Relaxed point defects in Ga2BeO4 (R-3)

Each is one defect in a periodic cell, named by the atoms that it adds and removes. Nearby atoms may have rearranged, and its site needn't be the most stable one. Unless it was free, the lattice is the bulk crystal's, which may come from another functional.

One interstitial H atom (Be12Ga24HO48, charge +1), loosely relaxed in r2SCAN:
85
Lattice="6.7223 3.8811 -5.9633 -6.7223 3.8811 -5.9633 0 7.7623 5.9633" pbc="T T T"
O -2.14 6.43 -9.688
O 2.23 6.566 -9.688
O -0.081 10.294 -9.692
Ga -1.632 5.516 -8.174
Ga 2.766 7.459 -8.174
Ga -1.12 10.321 -8.164
Ga 1.12 5.221 -6.724
Ga -2.717 8.061 -6.739
Ga 1.647 10.001 -6.731
O -1.995 6.355 -6.569
O 2.196 6.749 -6.572
O -0.204 10.193 -6.572
Ga -4 3.66 -5.215
O -2.207 4.016 -5.212
O 0.087 5.218 -5.196
Be -1.537 5.505 -5.206
Ga 5.521 6.319 -5.215
Be 2.711 7.549 -5.213
O 4.343 7.716 -5.21
O -2.223 8.97 -5.219
O 2.189 9.121 -5.213
Be -1.151 10.235 -5.211
O -2.118 11.553 -5.214
Ga -1.514 13.286 -5.212
O 4.493 4.808 -5.082
O -4.84 5.3 -5.098
H -4.544 7.716 -5.076
O 0.313 13.143 -5.086
O -4.503 7.68 -3.983
O -1.907 6.305 -3.835
O 2.187 6.847 -3.848
O -0.296 10.108 -3.845
Be 4.007 4.091 -3.718
Ga 1.19 5.312 -3.716
Be -5.239 6.021 -3.733
Ga -2.609 7.981 -3.718
Ga 1.533 10.007 -3.72
O 2.141 11.733 -3.745
Be 1.177 13.056 -3.72
O -0.216 2.412 -3.59
O 2.376 3.915 -3.634
O 4.741 10.254 -3.577
O -4.483 10.621 -3.587
O 4.496 4.927 -2.362
O -4.699 5.306 -2.386
O 0.219 13.062 -2.364
Be -1.181 2.456 -2.233
O -2.135 3.784 -2.234
Ga -1.511 5.501 -2.226
Ga 2.703 7.563 -2.24
O 4.504 7.904 -2.233
Be 5.164 9.399 -2.218
Ga -1.162 10.217 -2.231
Be -3.978 11.426 -2.223
O -2.361 11.596 -2.225
O 0.321 5.339 -2.09
O -2.213 8.703 -2.114
O 1.919 9.218 -2.109
O -0.314 2.377 -0.862
O -4.348 7.806 -0.858
O 4.831 10.199 -0.859
O -4.525 10.728 -0.869
Ga 1.49 2.164 -0.766
O -2.141 6.433 -0.754
Be -2.718 7.981 -0.754
Be 1.15 5.328 -0.718
O 2.249 6.542 -0.749
Ga -5.529 9.199 -0.719
Be 1.554 10.007 -0.744
O -0.073 10.276 -0.742
O 2.212 11.507 -0.712
Ga 4.013 11.838 -0.734
O 2.145 3.923 -0.501
O 0.192 5.35 0.625
O -2.256 8.813 0.607
O 2.023 9.161 0.61
Ga -1.679 5.529 0.78
Ga 2.785 7.463 0.763
Ga -1.119 10.296 0.771
Ga 1.055 5.339 2.238
Ga -2.759 8.07 2.217
Ga 1.638 9.997 2.201
O -2.251 8.964 3.744
O 2.176 9.101 3.723
O 0.081 5.196 3.756

One interstitial H atom (Be12Ga24HO48, charge -1), loosely relaxed in r2SCAN:
85
Lattice="6.7223 3.8811 -5.9633 -6.7223 3.8811 -5.9633 0 7.7623 5.9633" pbc="T T T"
O -2.164 6.434 -9.705
O 2.202 6.564 -9.71
O -0.098 10.271 -9.716
Ga -1.66 5.529 -8.19
Ga 2.76 7.458 -8.194
Ga -1.138 10.324 -8.193
Ga 1.099 5.261 -6.758
Ga -2.778 8.069 -6.757
Ga 1.613 10.026 -6.766
O -2.033 6.353 -6.586
O 2.205 6.756 -6.585
O -0.24 10.275 -6.587
Ga -1.69 13.212 -5.257
Ga -4.009 3.672 -5.226
O -2.21 4.02 -5.187
O 0.073 5.257 -5.229
Be -1.571 5.541 -5.215
Ga 5.538 6.341 -5.248
Be 2.702 7.566 -5.221
O 4.333 7.726 -5.235
O -2.176 8.905 -5.244
O 2.113 9.108 -5.246
Be -1.272 10.268 -5.222
O -2.324 11.507 -5.221
O 4.502 4.82 -5.126
O -4.847 5.303 -5.139
O 0.197 13.131 -5.122
O -1.937 6.342 -3.859
O 2.187 6.866 -3.851
O -0.342 10.199 -3.864
Be 4 4.106 -3.752
Be -5.19 6.107 -3.769
O -4.526 7.574 -3.769
Ga 1.486 10.023 -3.766
O 2.104 11.751 -3.805
Be 1.107 13.067 -3.773
O 2.369 3.951 -3.736
Ga 1.174 5.333 -3.733
Ga -2.75 8.025 -3.726
O -0.177 2.481 -3.614
O 4.688 10.251 -3.622
O -4.182 10.303 -3.498
O 4.511 4.919 -2.39
O -4.745 5.273 -2.389
O 0.192 13.111 -2.394
Be -1.159 2.476 -2.264
Ga -1.551 5.544 -2.259
O 4.498 7.922 -2.269
Be 5.17 9.419 -2.267
O -2.14 3.798 -2.249
Ga 2.696 7.573 -2.218
O 1.89 9.234 -2.158
Ga -1.16 10.197 -2.224
Be -3.945 11.327 -2.228
O 0.276 5.394 -2.133
O -2.125 8.641 -2.106
O -2.34 11.592 -2.136
O -0.306 2.344 -0.898
O 4.846 10.223 -0.906
O -4.54 10.704 -0.851
O 2.224 11.592 -0.88
Ga 1.531 2.19 -0.813
O 2.127 3.929 -0.811
Be 1.166 5.263 -0.783
O 2.242 6.515 -0.781
O -4.364 7.826 -0.797
Be -2.723 7.984 -0.764
Be 1.619 10.087 -0.799
Ga 4.031 11.859 -0.783
O -2.178 6.419 -0.747
Ga -5.602 9.199 -0.747
O -0.038 10.307 -0.742
O 2.327 9.42 0.515
O 0.209 5.185 0.589
O -2.246 8.831 0.588
Ga -1.623 5.52 0.762
Ga 2.426 7.494 0.837
Ga -1.102 10.31 0.762
H 0.821 7.656 1.242
Ga 1.681 9.993 2.137
Ga 1.146 5.215 2.193
Ga -2.792 8.078 2.178
O 0.066 5.242 3.689
O -2.233 8.981 3.684
O 2.151 9.031 3.656

One interstitial H atom (Be12Ga24HO48, atomic moments summing to 0.5 μB), relaxed in r2SCAN:
85
Lattice="6.7223 3.8811 -5.9633 -6.7223 3.8811 -5.9633 0 7.7623 5.9633" pbc="T T T"
O -2.153 6.426 -9.713
O 2.234 6.568 -9.715
O -0.08 10.298 -9.715
Ga -1.644 5.521 -8.191
Ga 2.761 7.461 -8.193
Ga -1.119 10.309 -8.194
Ga 1.117 5.223 -6.751
Ga -2.757 8.063 -6.752
Ga 1.639 10.003 -6.75
O -2.002 6.359 -6.59
O 2.216 6.732 -6.592
O -0.215 10.204 -6.592
Ga -4.015 3.686 -5.237
O -2.213 4.023 -5.237
O 0.081 5.227 -5.229
Be -1.545 5.518 -5.23
Ga 5.54 6.329 -5.238
Be 2.716 7.548 -5.231
O 4.344 7.719 -5.237
O -2.234 8.959 -5.231
O 2.157 9.104 -5.228
Be -1.173 10.224 -5.231
O -2.136 11.55 -5.238
Ga -1.526 13.279 -5.238
O 4.516 4.808 -5.115
O -4.817 5.335 -5.114
O 0.302 13.152 -5.115
O -1.901 6.315 -3.864
O 2.203 6.844 -3.866
O -0.304 10.135 -3.867
Be 4.007 4.1 -3.751
Be 1.169 13.065 -3.75
O 2.377 3.931 -3.746
Ga 1.182 5.321 -3.742
Be -5.177 6.128 -3.748
O -4.506 7.624 -3.744
Ga -2.705 7.963 -3.741
Ga 1.524 10.01 -3.741
O 2.132 11.739 -3.744
O -0.208 2.454 -3.608
O 4.706 10.238 -3.609
O -4.498 10.602 -3.608
O 4.506 4.918 -2.389
O -4.717 5.287 -2.387
O 0.211 13.086 -2.389
O -2.136 3.79 -2.252
Ga -1.523 5.518 -2.254
Ga 2.703 7.566 -2.253
O 4.506 7.901 -2.255
Be 5.173 9.398 -2.25
Ga -1.181 10.205 -2.255
O -2.374 11.598 -2.255
Be -1.17 2.466 -2.249
Be -4.003 11.426 -2.249
O 0.305 5.388 -2.132
O -2.209 8.689 -2.13
O 1.904 9.215 -2.131
O -0.303 2.371 -0.886
O 4.823 10.197 -0.887
O -4.52 10.724 -0.885
Ga 1.527 2.245 -0.761
O 2.141 3.973 -0.769
Be 1.173 5.292 -0.771
O -2.151 6.431 -0.767
O 2.229 6.566 -0.766
O -4.352 7.806 -0.765
Be -2.723 7.982 -0.768
Ga -5.543 9.2 -0.761
Be 1.554 10.018 -0.77
O -0.078 10.3 -0.767
O 2.216 11.514 -0.769
Ga 4.018 11.845 -0.761
O 0.21 5.282 0.592
O -2.244 8.818 0.593
O 2.04 9.185 0.589
Ga -1.645 5.521 0.754
Ga 2.761 7.461 0.755
Ga -1.118 10.31 0.754
H 0.062 7.723 0.973
Ga 1.12 5.215 2.195
Ga -2.767 8.068 2.195
Ga 1.648 10.008 2.194
O 0.078 5.224 3.713
O -2.232 8.964 3.713
O 2.158 9.101 3.713
